Relaxed structures from a DFT study of interstitial O at the I2 stacking fault on (0001) in Re (P63/mmc)

They can include metastable forms and reference structures, such as a clean host or a free molecule. Learned potentials proposed many of the starting structures, and made any amorphous part.

A guest at one site (ORe144), relaxed in r2SCAN:
145
Lattice="8.2762 -4.7783 0 0 9.5565 0 -1.3794 -0.7964 26.7764" pbc="T T T"
Re 6.899 -2.388 -0.001
Re 2.761 0.001 -0.002
Re 5.519 0.003 0.002
Re 1.382 2.389 -0.002
Re 6.899 2.39 0
Re 2.762 4.777 0.002
Re 5.52 4.779 0
Re 1.382 7.168 -0.001
Re 6.895 -3.987 2.213
Re 2.757 -1.592 2.215
Re 5.514 -1.596 2.213
Re 1.375 0.793 2.215
Re 4.134 0.797 2.217
Re 6.896 0.791 2.212
Re 0 3.183 2.215
Re 2.757 3.181 2.217
Re 5.51 3.181 2.214
Re 1.375 5.573 2.213
Re 4.134 5.576 2.212
Re -0.005 7.964 2.213
Re 4.138 -2.387 4.446
Re 6.901 -2.388 4.435
Re 2.759 0 4.442
Re 5.517 0.001 4.439
Re 1.38 2.389 4.442
Re 6.896 2.39 4.434
Re 0.002 4.776 4.446
Re 2.76 4.777 4.439
Re 5.518 4.776 4.434
Re 1.383 7.169 4.435
Re 0 0 4.451
Re 4.139 2.389 4.455
Re 6.887 -3.981 6.656
Re 2.755 -1.6 6.665
Re 5.517 -1.602 6.656
Re 1.372 0.792 6.682
Re 4.143 0.789 6.684
Re 6.9 0.797 6.655
Re -0.008 3.185 6.665
Re 2.755 3.192 6.684
Re 5.521 3.187 6.662
Re 1.371 5.578 6.656
Re 4.141 5.576 6.655
Re -0.004 7.954 6.656
Re -0.039 -0.023 8.849
Re 4.146 -2.367 8.888
Re 6.916 -2.404 8.894
Re 2.759 0.007 8.89
Re 5.561 -0.023 8.857
Re 1.386 2.385 8.89
Re 4.134 2.386 8.882
Re 6.882 2.375 8.892
Re 0.024 4.773 8.888
Re 2.761 4.826 8.857
Re 5.498 4.772 8.892
Re 1.377 7.191 8.894
Re 1.139 0.657 11.024
Re 4.373 0.665 11.023
Re 2.763 3.454 11.023
Re 6.844 -4.003 11.158
Re 2.758 -1.592 11.169
Re 5.56 -1.623 11.16
Re 6.949 0.773 11.16
Re 0.001 3.184 11.169
Re 5.517 3.185 11.172
Re 1.375 5.626 11.16
Re 4.144 5.63 11.16
Re -0.044 7.928 11.158
O 2.754 1.59 11.709
Re 5.518 -3.184 13.418
Re 1.384 -0.81 13.376
Re 4.136 -0.807 13.373
Re 6.872 -0.781 13.411
Re -0.009 1.603 13.376
Re 5.53 1.602 13.377
Re 1.369 3.985 13.373
Re 4.153 3.987 13.377
Re 6.926 3.998 13.41
Re 2.76 6.341 13.411
Re 0.002 6.369 13.418
Re 2.758 1.592 13.712
Re 4.141 -2.391 15.632
Re 6.892 -2.397 15.631
Re 0.006 0.003 15.632
Re 5.508 0.002 15.629
Re 6.898 2.383 15.631
Re 0.001 4.781 15.632
Re 2.756 4.768 15.629
Re 5.513 4.782 15.631
Re 1.371 7.166 15.631
Re 2.757 -0.026 15.68
Re 1.356 2.399 15.68
Re 4.159 2.4 15.679
Re 6.907 -0.8 17.845
Re 6.891 3.978 17.847
Re 2.762 6.381 17.845
Re 5.521 -3.185 17.874
Re 1.372 -0.798 17.895
Re 4.152 -0.798 17.896
Re -0.005 1.586 17.895
Re 2.761 1.594 17.855
Re 5.526 1.586 17.895
Re 1.386 3.994 17.896
Re 4.137 3.992 17.895
Re 0.003 6.373 17.874
Re 4.133 -2.395 20.089
Re 6.892 -2.386 20.092
Re -0.007 -0.005 20.082
Re 2.757 0.002 20.09
Re 5.521 -0.004 20.084
Re 1.381 2.386 20.09
Re 4.136 2.387 20.089
Re 6.9 2.393 20.091
Re -0.007 4.776 20.089
Re 2.758 4.783 20.084
Re 5.523 4.778 20.091
Re 1.381 7.161 20.092
Re 5.52 -3.184 22.321
Re 1.382 -0.796 22.312
Re 4.141 -0.795 22.311
Re 6.9 -0.795 22.34
Re 0.002 1.595 22.312
Re 2.762 1.594 22.345
Re 5.521 1.595 22.313
Re 1.382 3.983 22.311
Re 4.142 3.983 22.313
Re 6.9 3.983 22.339
Re 0.003 6.372 22.321
Re 2.763 6.373 22.34
Re 4.137 -2.389 24.54
Re 6.894 -2.395 24.539
Re 0.001 0 24.541
Re 2.756 -0.003 24.539
Re 5.512 0 24.54
Re 1.375 2.387 24.539
Re 4.138 2.388 24.539
Re 6.895 2.385 24.54
Re 0 4.776 24.54
Re 2.756 4.773 24.54
Re 5.513 4.778 24.54
Re 1.373 7.167 24.539
Re 2.761 -3.185 26.759
Re -1.377 -0.796 26.759
Re 2.76 1.593 26.757
Re -1.377 3.983 26.759

A guest at one site (ORe144), relaxed in r2SCAN:
145
Lattice="8.2762 -4.7783 0 0 9.5565 0 -1.3794 -0.7964 26.7764" pbc="T T T"
Re 4.141 -2.389 0.003
Re 6.9 -2.387 0.002
Re 0.004 0.001 0.001
Re 2.762 0.002 -0.003
Re 5.519 0.002 -0.002
Re 1.383 2.39 -0.003
Re 4.141 2.39 0.006
Re 0.002 4.78 0.003
Re 2.762 4.778 -0.002
Re 1.383 7.168 0.002
Re 6.895 -3.983 2.231
Re 2.757 -1.594 2.233
Re 5.515 -1.593 2.231
Re 1.378 0.795 2.231
Re 4.136 0.795 2.234
Re 6.895 0.795 2.231
Re -0.001 3.183 2.233
Re 2.758 3.184 2.234
Re 5.517 3.185 2.232
Re 1.378 5.572 2.231
Re 4.136 5.573 2.231
Re -0.001 7.962 2.231
Re 4.142 -2.386 4.444
Re 6.9 -2.389 4.444
Re 0 -0.001 4.444
Re 2.761 0.002 4.45
Re 5.522 0 4.447
Re 1.382 2.389 4.45
Re 4.14 2.389 4.446
Re 6.898 2.389 4.445
Re 0.005 4.779 4.444
Re 2.762 4.781 4.447
Re 5.518 4.778 4.445
Re 1.382 7.169 4.444
Re 6.895 -3.98 6.682
Re 2.757 -1.601 6.678
Re 5.514 -1.597 6.683
Re 1.376 0.794 6.679
Re 4.139 0.794 6.679
Re 6.898 0.798 6.683
Re -0.007 3.187 6.678
Re 2.758 3.186 6.679
Re 5.523 3.188 6.677
Re 1.375 5.573 6.683
Re 4.141 5.574 6.683
Re 0.001 7.96 6.682
Re 4.144 -2.383 8.894
Re 6.904 -2.394 8.895
Re -0.016 -0.01 8.868
Re 2.762 -0.005 8.874
Re 5.539 -0.011 8.868
Re 1.377 2.393 8.874
Re 4.146 2.393 8.875
Re 6.896 2.385 8.892
Re 0.009 4.779 8.894
Re 2.761 4.802 8.868
Re 5.514 4.778 8.892
Re 1.38 7.175 8.895
Re 1.323 0.763 11.049
Re 4.193 0.766 11.049
Re 2.76 3.247 11.049
Re 6.878 -3.99 11.165
Re 2.758 -1.586 11.164
Re 5.533 -1.604 11.167
Re 6.917 0.788 11.165
Re 0.006 3.181 11.164
Re 5.512 3.182 11.164
Re 1.378 5.593 11.167
Re 4.142 5.595 11.165
Re -0.016 7.95 11.165
Re 2.759 1.592 12.961
Re 5.518 -3.184 13.38
Re 1.359 -0.8 13.37
Re 4.158 -0.797 13.371
Re 6.918 -0.808 13.387
Re -0.012 1.576 13.37
Re 5.532 1.576 13.369
Re 1.39 3.998 13.371
Re 4.132 4.001 13.369
Re 6.878 3.97 13.388
Re 0.002 6.37 13.38
Re 2.759 6.394 13.387
O 2.76 1.593 14.897
Re 4.143 -2.409 15.636
Re 6.875 -2.388 15.636
Re -0.025 -0.015 15.632
Re 5.537 -0.013 15.63
Re 6.915 2.389 15.637
Re -0.014 4.791 15.636
Re 2.758 4.801 15.63
Re 5.527 4.793 15.637
Re 1.37 7.147 15.636
Re 2.756 -0.133 15.804
Re 1.263 2.452 15.804
Re 4.251 2.454 15.806
Re 5.519 -3.186 17.882
Re 1.351 -0.8 17.884
Re 4.168 -0.801 17.882
Re 6.908 -0.802 17.87
Re -0.017 1.569 17.884
Re 2.761 1.593 17.924
Re 5.537 1.57 17.884
Re 1.391 4.009 17.882
Re 4.128 4.009 17.884
Re 6.887 3.975 17.872
Re 0.001 6.372 17.882
Re 2.76 6.383 17.87
Re 4.135 -2.396 20.117
Re 6.89 -2.388 20.118
Re -0.005 -0.004 20.116
Re 2.755 -0.012 20.113
Re 5.516 -0.003 20.116
Re 1.368 2.391 20.113
Re 4.144 2.392 20.114
Re 6.899 2.39 20.117
Re -0.007 4.778 20.117
Re 2.756 4.778 20.116
Re 5.519 4.779 20.117
Re 1.378 7.16 20.118
Re 5.519 -3.185 22.336
Re 1.381 -0.797 22.332
Re 4.14 -0.796 22.331
Re 6.9 -0.796 22.331
Re 0.001 1.594 22.332
Re 2.76 1.593 22.31
Re 5.52 1.594 22.331
Re 1.381 3.982 22.331
Re 4.141 3.983 22.331
Re 6.897 3.981 22.33
Re 0.002 6.371 22.336
Re 2.761 6.372 22.331
Re 4.135 -2.39 24.564
Re 6.895 -2.392 24.563
Re -0.003 -0.003 24.561
Re 2.756 -0.001 24.56
Re 5.516 -0.003 24.561
Re 1.378 2.386 24.56
Re 4.134 2.386 24.559
Re 6.894 2.387 24.564
Re -0.002 4.775 24.564
Re 2.757 4.777 24.561
Re 5.515 4.776 24.564
Re 1.376 7.166 24.563
Re 5.52 1.595 26.773
Re 4.142 3.982 26.773

A guest at one site (ORe144), relaxed in r2SCAN:
145
Lattice="8.2762 -4.7783 0 0 9.5565 0 -1.3794 -0.7964 26.7764" pbc="T T T"
Re 6.895 -3.985 2.226
Re 2.757 -1.595 2.225
Re 5.514 -1.597 2.214
Re 1.376 0.793 2.216
Re 4.136 0.796 2.226
Re 6.895 0.793 2.225
Re -0.002 3.184 2.225
Re 2.758 3.182 2.226
Re 5.514 3.183 2.212
Re 1.375 5.572 2.214
Re 4.135 5.574 2.225
Re -0.003 7.962 2.226
Re 6.899 -2.388 4.438
Re 2.76 -0.001 4.437
Re 5.52 -0.001 4.441
Re 1.38 2.389 4.437
Re 6.896 2.39 4.437
Re 2.76 4.779 4.441
Re 5.518 4.775 4.437
Re 1.382 7.167 4.438
Re 4.143 -2.388 4.452
Re 0.002 0.001 4.456
Re 4.138 2.388 4.451
Re 0.004 4.781 4.452
Re 6.893 -3.984 6.664
Re 2.755 -1.594 6.674
Re 5.517 -1.593 6.677
Re 1.379 0.795 6.67
Re 4.139 0.792 6.669
Re 6.891 0.794 6.67
Re -0.002 3.182 6.674
Re 2.756 3.187 6.669
Re 5.517 3.184 6.677
Re 1.38 5.573 6.677
Re 4.134 5.57 6.67
Re -0.003 7.96 6.664
Re 4.146 -2.392 8.872
Re 6.9 -2.393 8.892
Re 0.003 0.001 8.873
Re 2.758 0.002 8.891
Re 5.52 0.002 8.897
Re 1.382 2.386 8.891
Re 4.134 2.386 8.873
Re 6.903 2.393 8.892
Re 0.002 4.785 8.872
Re 2.763 4.778 8.897
Re 5.525 4.78 8.892
Re 1.378 7.171 8.892
Re 6.901 -3.987 11.122
Re 2.809 -1.621 11.081
Re 5.544 -1.603 11.145
Re 1.372 0.791 11.123
Re 4.118 0.778 11.149
Re 6.892 0.821 11.149
Re 0.001 3.242 11.081
Re 2.734 3.176 11.149
Re 5.467 3.155 11.076
Re 1.384 5.601 11.145
Re 4.158 5.557 11.149
Re -0.002 7.969 11.122
Re 1.617 -0.929 13.273
Re 0.004 1.863 13.273
Re 6.659 3.844 13.275
Re 5.53 -3.192 13.385
Re 4.186 -0.814 13.37
Re 6.893 -0.752 13.372
Re 2.752 1.588 13.388
Re 5.482 1.561 13.368
Re 1.389 4.031 13.37
Re 4.094 3.966 13.368
Re 2.796 6.344 13.372
Re 0.001 6.383 13.385
O -0.003 -0.002 13.94
Re 4.13 -2.388 15.646
Re 6.89 -2.382 15.627
Re 2.77 -0.002 15.63
Re 5.515 -0.002 15.649
Re 1.384 2.399 15.63
Re 4.143 2.391 15.646
Re 6.889 2.375 15.629
Re -0.002 4.77 15.646
Re 2.756 4.776 15.649
Re 5.502 4.778 15.629
Re 1.383 7.156 15.627
Re -0.002 -0.002 15.914
Re 5.529 -3.189 17.837
Re 2.753 1.589 17.832
Re 0.003 6.381 17.837
Re 1.402 -0.808 17.889
Re 4.149 -0.797 17.863
Re 6.898 -0.787 17.857
Re 0.002 1.616 17.889
Re 5.514 1.587 17.862
Re 1.385 3.991 17.863
Re 4.132 3.981 17.862
Re 6.878 3.97 17.885
Re 2.768 6.366 17.857
Re 4.135 -2.39 20.079
Re 6.886 -2.388 20.117
Re -0.001 -0.002 20.091
Re 2.763 0.006 20.116
Re 5.517 -0.001 20.102
Re 1.388 2.389 20.116
Re 4.138 2.388 20.078
Re 6.9 2.38 20.117
Re -0.002 4.775 20.079
Re 2.759 4.777 20.102
Re 5.512 4.784 20.117
Re 1.376 7.157 20.117
Re 5.518 -3.182 22.316
Re 1.381 -0.794 22.306
Re 4.144 -0.799 22.316
Re 6.905 -0.792 22.321
Re 0.004 1.592 22.306
Re 2.765 1.596 22.322
Re 5.516 1.595 22.314
Re 1.381 3.987 22.316
Re 4.14 3.978 22.314
Re 6.901 3.984 22.313
Re 0.004 6.368 22.316
Re 2.767 6.374 22.321
Re 6.896 -2.391 24.542
Re 2.756 -0.004 24.542
Re 5.514 -0.001 24.547
Re 1.376 2.388 24.542
Re 6.893 2.386 24.542
Re 2.757 4.775 24.547
Re 5.514 4.775 24.542
Re 1.378 7.166 24.542
Re 4.138 -2.391 24.561
Re -0.002 -0.002 24.568
Re 4.137 2.387 24.56
Re -0.002 4.778 24.561
Re 2.759 -3.184 26.763
Re 5.522 -3.186 26.77
Re -1.378 -0.797 26.759
Re 1.383 -0.796 26.77
Re 4.141 -0.793 26.771
Re 0.003 1.594 26.77
Re 2.76 1.593 26.759
Re 5.522 1.593 26.772
Re -1.377 3.98 26.763
Re 1.384 3.981 26.771
Re 4.141 3.985 26.772
Re 0.002 6.374 26.77

A guest at one site (ORe144), relaxed in r2SCAN:
145
Lattice="8.2762 -4.7783 0 0 9.5565 0 -1.3794 -0.7964 26.7764" pbc="T T T"
Re 4.141 -2.389 0.024
Re 6.9 -2.387 0.005
Re 0.003 0.001 0.024
Re 2.761 0 -0.002
Re 1.381 2.39 -0.002
Re 4.142 2.39 0.028
Re 6.902 2.391 -0.002
Re 0.002 4.779 0.024
Re 5.523 4.78 -0.002
Re 1.383 7.168 0.005
Re 6.894 -3.982 2.228
Re 2.754 -1.593 2.23
Re 5.517 -1.591 2.23
Re 1.381 0.796 2.229
Re 4.136 0.793 2.227
Re 6.893 0.796 2.227
Re -0.002 3.181 2.23
Re 2.756 3.184 2.227
Re 5.518 3.185 2.228
Re 1.381 5.572 2.23
Re 4.137 5.57 2.227
Re -0.001 7.96 2.228
Re 4.141 -2.39 4.443
Re 0.002 0 4.444
Re 4.14 2.39 4.444
Re 0.002 4.78 4.443
Re 6.899 -2.388 4.456
Re 2.761 0.001 4.46
Re 5.52 0.001 4.46
Re 1.382 2.39 4.46
Re 6.9 2.39 4.458
Re 2.761 4.779 4.46
Re 5.52 4.779 4.458
Re 1.382 7.168 4.456
Re 6.898 -3.983 6.678
Re 2.758 -1.595 6.676
Re 5.515 -1.595 6.679
Re 1.377 0.794 6.677
Re 4.138 0.797 6.676
Re 6.897 0.796 6.679
Re -0.001 3.185 6.676
Re 2.76 3.184 6.676
Re 5.516 3.184 6.673
Re 1.377 5.572 6.679
Re 4.138 5.574 6.679
Re 0 7.964 6.678
Re 4.14 -2.389 8.898
Re 6.899 -2.388 8.892
Re -0.001 -0.001 8.889
Re 2.762 -0.001 8.889
Re 5.523 -0.001 8.884
Re 1.381 2.391 8.889
Re 4.142 2.39 8.896
Re 6.899 2.391 8.892
Re 0.002 4.779 8.898
Re 2.761 4.783 8.884
Re 5.521 4.778 8.892
Re 1.383 7.168 8.892
Re 6.887 -3.988 11.128
Re 2.758 -1.591 11.145
Re 5.527 -1.598 11.129
Re 1.372 0.791 11.117
Re 4.144 0.792 11.117
Re 6.905 0.791 11.128
Re 0.002 3.183 11.145
Re 2.759 3.192 11.117
Re 5.517 3.185 11.144
Re 1.38 5.584 11.129
Re 4.138 5.583 11.128
Re -0.009 7.957 11.128
Re 1.354 -0.797 13.345
Re 4.161 -0.795 13.345
Re -0.012 1.57 13.345
Re 2.759 1.592 13.29
Re 5.529 1.572 13.344
Re 1.392 4 13.345
Re 4.126 4.001 13.344
Re 5.517 -3.186 13.363
Re 6.913 -0.805 13.355
Re 6.881 3.972 13.356
Re 0 6.369 13.363
Re 2.76 6.388 13.355
Re 2.756 -0.14 15.466
Re 1.258 2.456 15.466
Re 4.255 2.456 15.466
Re 4.139 -2.403 15.623
Re 6.88 -2.389 15.622
Re -0.024 -0.014 15.633
Re 5.535 -0.013 15.636
Re 6.907 2.389 15.623
Re -0.011 4.785 15.623
Re 2.757 4.799 15.636
Re 5.524 4.786 15.623
Re 1.372 7.152 15.622
O 2.757 1.591 16.356
Re 5.518 -3.185 17.85
Re 1.387 -0.816 17.849
Re 4.13 -0.815 17.849
Re -0.013 1.608 17.849
Re 5.533 1.608 17.849
Re 1.36 3.983 17.849
Re 4.159 3.986 17.849
Re 0.001 6.37 17.85
Re 6.875 -0.784 17.869
Re 6.921 3.995 17.869
Re 2.759 6.345 17.869
Re 2.761 1.593 18.285
Re 4.145 -2.4 20.089
Re 6.882 -2.394 20.088
Re 0.004 0.001 20.084
Re 5.509 0.002 20.083
Re 6.907 2.384 20.088
Re -0.005 4.788 20.089
Re 2.757 4.769 20.083
Re 5.519 4.788 20.088
Re 1.369 7.156 20.088
Re 2.756 -0.045 20.172
Re 1.339 2.408 20.172
Re 4.175 2.41 20.174
Re 5.519 -3.185 22.331
Re 6.906 -0.801 22.301
Re 2.76 1.593 22.337
Re 6.89 3.977 22.301
Re 0.002 6.371 22.331
Re 2.76 6.38 22.301
Re 1.366 -0.801 22.363
Re 4.154 -0.8 22.363
Re -0.01 1.582 22.363
Re 5.53 1.582 22.363
Re 1.385 3.997 22.363
Re 4.136 3.997 22.363
Re 4.135 2.387 24.549
Re 4.131 -2.399 24.559
Re 6.889 -2.384 24.56
Re -0.007 -0.005 24.557
Re 2.755 -0.003 24.55
Re 5.519 -0.005 24.56
Re 1.376 2.386 24.55
Re 6.898 2.395 24.56
Re -0.011 4.776 24.559
Re 2.756 4.781 24.56
Re 5.524 4.775 24.56
Re 1.38 7.157 24.56
Re 4.141 -0.797 26.773
Re 1.381 3.983 26.773

A guest at one site (ORe144), relaxed in r2SCAN:
145
Lattice="8.2762 -4.7783 0 0 9.5565 0 -1.3794 -0.7964 26.7764" pbc="T T T"
Re 6.877 -2.374 0.009
Re 4.165 2.405 0.009
Re 1.382 7.143 0.009
O 1.381 0.798 0.705
Re 6.883 -3.998 2.23
Re 2.774 -1.593 2.229
Re 4.146 0.78 2.229
Re 6.896 0.794 2.232
Re 0.007 3.2 2.229
Re 2.748 3.202 2.229
Re 4.135 5.576 2.232
Re -0.022 7.961 2.23
Re 5.534 -1.604 2.251
Re 5.497 3.174 2.251
Re 1.378 5.596 2.251
Re 1.377 0.796 2.636
Re 4.142 -2.397 4.461
Re 6.905 -2.391 4.457
Re -0.032 -0.018 4.54
Re 2.792 -0.017 4.541
Re 5.529 0.005 4.463
Re 1.381 2.427 4.541
Re 4.134 2.387 4.455
Re 6.897 2.38 4.461
Re -0.006 4.786 4.461
Re 2.769 4.786 4.463
Re 5.509 4.784 4.461
Re 1.382 7.176 4.457
Re 6.885 -3.974 6.74
Re 2.755 -1.607 6.74
Re 5.511 -1.59 6.687
Re 1.379 0.796 6.712
Re 4.146 0.805 6.74
Re 6.895 0.796 6.708
Re -0.014 3.19 6.74
Re 2.77 3.189 6.74
Re 5.521 3.188 6.684
Re 1.378 5.569 6.687
Re 4.137 5.574 6.708
Re 0.001 7.951 6.74
Re 4.149 -2.388 8.925
Re 6.897 -2.387 8.924
Re 0.001 0.001 8.915
Re 2.761 0.001 8.915
Re 5.525 -0.005 8.924
Re 1.381 2.392 8.915
Re 4.142 2.392 8.923
Re 6.89 2.391 8.924
Re 0.006 4.788 8.925
Re 2.757 4.788 8.924
Re 5.515 4.772 8.924
Re 1.381 7.167 8.924
Re 6.893 -3.983 11.161
Re 2.759 -1.593 11.162
Re 5.517 -1.592 11.18
Re 1.379 0.797 11.183
Re 4.141 0.797 11.162
Re 6.897 0.796 11.169
Re -0.001 3.187 11.162
Re 2.76 3.188 11.162
Re 5.515 3.185 11.179
Re 1.379 5.575 11.18
Re 4.137 5.575 11.169
Re -0.003 7.962 11.161
Re 5.518 -3.186 13.38
Re 1.378 -0.795 13.378
Re 4.136 -0.793 13.379
Re 6.899 -0.797 13.38
Re 0.001 1.592 13.378
Re 2.761 1.594 13.378
Re 5.518 1.593 13.38
Re 1.381 3.98 13.379
Re 4.138 3.983 13.38
Re 6.899 3.984 13.378
Re -0.001 6.373 13.38
Re 2.759 6.374 13.38
Re 4.139 -2.391 15.618
Re 6.896 -2.391 15.625
Re -0.002 -0.001 15.613
Re 2.755 -0.001 15.625
Re 5.516 -0.001 15.623
Re 1.376 2.387 15.625
Re 4.134 2.387 15.619
Re 6.893 2.389 15.626
Re -0.002 4.781 15.618
Re 2.756 4.778 15.623
Re 5.515 4.776 15.626
Re 1.377 7.168 15.625
Re 5.517 -3.183 17.835
Re 1.379 -0.793 17.833
Re 4.139 -0.795 17.83
Re 6.899 -0.796 17.829
Re 0.003 1.591 17.833
Re 2.763 1.596 17.836
Re 5.519 1.594 17.83
Re 1.381 3.983 17.83
Re 4.139 3.983 17.83
Re 6.9 3.984 17.835
Re 0.001 6.371 17.835
Re 2.76 6.374 17.829
Re 4.134 -2.389 20.067
Re 6.894 -2.389 20.056
Re -0.001 0 20.087
Re 2.758 0 20.056
Re 5.515 -0.001 20.053
Re 1.378 2.389 20.056
Re 4.138 2.39 20.068
Re 6.893 2.387 20.056
Re -0.002 4.775 20.067
Re 2.756 4.778 20.053
Re 5.513 4.777 20.056
Re 1.377 7.166 20.056
Re 5.52 -3.183 22.273
Re 1.392 -0.8 22.287
Re 4.145 -0.796 22.278
Re 6.898 -0.789 22.279
Re 0.003 1.607 22.287
Re 2.763 1.596 22.275
Re 5.516 1.591 22.28
Re 1.382 3.989 22.278
Re 4.136 3.982 22.28
Re 6.889 3.978 22.287
Re 0.003 6.373 22.273
Re 2.765 6.369 22.279
Re -0.002 -0.001 24.442
Re 4.125 -2.384 24.513
Re 6.863 -2.387 24.507
Re 2.775 0.025 24.508
Re 5.516 -0.002 24.521
Re 1.409 2.392 24.508
Re 4.147 2.395 24.513
Re 6.906 2.36 24.509
Re -0.002 4.765 24.513
Re 2.756 4.778 24.521
Re 5.496 4.802 24.509
Re 1.364 7.138 24.507
Re 1.5 -0.862 26.589
Re 0.003 1.731 26.589
Re 6.78 3.915 26.589
Re 4.159 -0.799 26.767
Re 6.895 -0.778 26.766
Re 5.509 1.58 26.766
Re 1.387 4.002 26.767
Re 4.122 3.981 26.766
Re 2.773 6.361 26.766

A guest at one site (ORe144), relaxed in r2SCAN:
145
Lattice="8.2762 -4.7783 0 0 9.5565 0 -1.3794 -0.7964 26.7764" pbc="T T T"
Re 6.88 -2.381 -0.002
Re 2.759 -0.157 0.019
Re 5.531 -0.005 0.027
Re 8.265 0.013 -0.001
Re 6.918 2.396 -0.002
Re 1.243 2.469 0.019
Re 4.28 2.472 0.021
Re 2.761 4.793 0.027
Re 5.534 4.794 -0.002
Re 8.267 4.773 0.026
Re 1.377 7.149 -0.002
Re 4.144 7.152 -0.001
Re 6.892 -3.977 2.233
Re 2.758 -1.604 2.241
Re 5.513 -1.597 2.235
Re 1.372 0.792 2.217
Re 4.139 0.793 2.215
Re 6.898 0.801 2.234
Re -0.01 3.191 2.241
Re 2.756 3.189 2.215
Re 5.524 3.19 2.24
Re 1.373 5.574 2.235
Re 4.142 5.574 2.234
Re 0.002 7.958 2.233
Re 4.141 -2.393 4.469
Re 6.895 -2.383 4.47
Re 0.009 0.006 4.461
Re 2.762 -0.003 4.455
Re 5.515 0.007 4.461
Re 1.378 2.394 4.455
Re 4.144 2.393 4.455
Re 6.905 2.396 4.47
Re -0.002 4.783 4.469
Re 2.763 4.773 4.461
Re 5.527 4.783 4.47
Re 1.383 7.163 4.47
Re 6.898 -3.981 6.695
Re 2.759 -1.591 6.69
Re 5.516 -1.591 6.696
Re 1.379 0.797 6.688
Re 4.138 0.797 6.687
Re 6.896 0.797 6.696
Re 0.001 3.185 6.69
Re 2.759 3.186 6.687
Re 5.516 3.185 6.688
Re 1.379 5.574 6.696
Re 4.138 5.574 6.696
Re 0.001 7.965 6.695
Re 4.14 -2.388 8.914
Re 6.899 -2.386 8.913
Re 0.004 0.002 8.915
Re 2.761 0.002 8.913
Re 5.519 0.002 8.914
Re 1.382 2.391 8.913
Re 4.142 2.392 8.912
Re 6.9 2.392 8.913
Re 0.002 4.78 8.914
Re 2.761 4.779 8.914
Re 5.521 4.78 8.913
Re 1.383 7.169 8.913
Re 6.896 -3.981 11.157
Re 2.758 -1.591 11.158
Re 5.517 -1.592 11.159
Re 1.379 0.797 11.159
Re 4.138 0.798 11.159
Re 6.896 0.796 11.158
Re 0.001 3.184 11.158
Re 2.76 3.185 11.159
Re 5.517 3.186 11.159
Re 1.38 5.574 11.159
Re 4.137 5.574 11.158
Re 0 7.964 11.157
Re 5.518 -3.185 13.379
Re 1.377 -0.796 13.378
Re 4.136 -0.795 13.379
Re 6.897 -0.797 13.378
Re -0.001 1.591 13.378
Re 2.758 1.593 13.378
Re 5.517 1.593 13.38
Re 1.38 3.98 13.379
Re 4.138 3.982 13.38
Re 6.896 3.982 13.378
Re 0 6.372 13.379
Re 2.758 6.372 13.378
Re 4.136 -2.391 15.623
Re 6.894 -2.391 15.622
Re -0.004 -0.002 15.625
Re 2.755 -0.001 15.624
Re 5.514 -0.003 15.624
Re 1.376 2.387 15.624
Re 4.134 2.387 15.621
Re 6.892 2.388 15.624
Re -0.003 4.777 15.623
Re 2.755 4.778 15.624
Re 5.513 4.776 15.624
Re 1.376 7.167 15.622
Re 5.518 -3.185 17.841
Re 1.379 -0.796 17.849
Re 4.136 -0.796 17.847
Re 6.897 -0.797 17.841
Re 0 1.593 17.849
Re 2.758 1.593 17.849
Re 5.516 1.592 17.842
Re 1.379 3.98 17.847
Re 4.137 3.981 17.842
Re 6.897 3.982 17.849
Re 0 6.372 17.841
Re 2.758 6.373 17.841
Re 4.14 -2.393 20.067
Re 6.899 -2.395 20.075
Re -0.007 -0.004 20.082
Re 2.76 -0.004 20.082
Re 5.519 -0.005 20.067
Re 1.376 2.392 20.082
Re 4.128 2.384 20.076
Re 6.887 2.385 20.067
Re -0.003 4.782 20.067
Re 2.754 4.783 20.067
Re 5.509 4.772 20.067
Re 1.375 7.173 20.075
Re 5.516 -3.189 22.303
Re 1.381 -0.8 22.322
Re 4.148 -0.801 22.296
Re 6.9 -0.791 22.302
Re -0.002 1.597 22.322
Re 2.766 1.597 22.319
Re 5.521 1.588 22.304
Re 1.38 3.993 22.296
Re 4.136 3.988 22.304
Re 6.889 3.978 22.297
Re -0.004 6.372 22.303
Re 2.765 6.372 22.302
Re 4.149 -2.402 24.538
Re 6.883 -2.384 24.51
Re -0.143 -0.082 24.516
Re 2.894 -0.079 24.518
Re 5.534 -0.008 24.539
Re 4.147 2.394 24.511
Re 6.88 2.374 24.539
Re 1.378 2.547 24.518
Re -0.006 4.794 24.538
Re 2.76 4.797 24.539
Re 5.495 4.772 24.539
Re 1.377 7.153 24.51
O 1.379 0.797 25.657
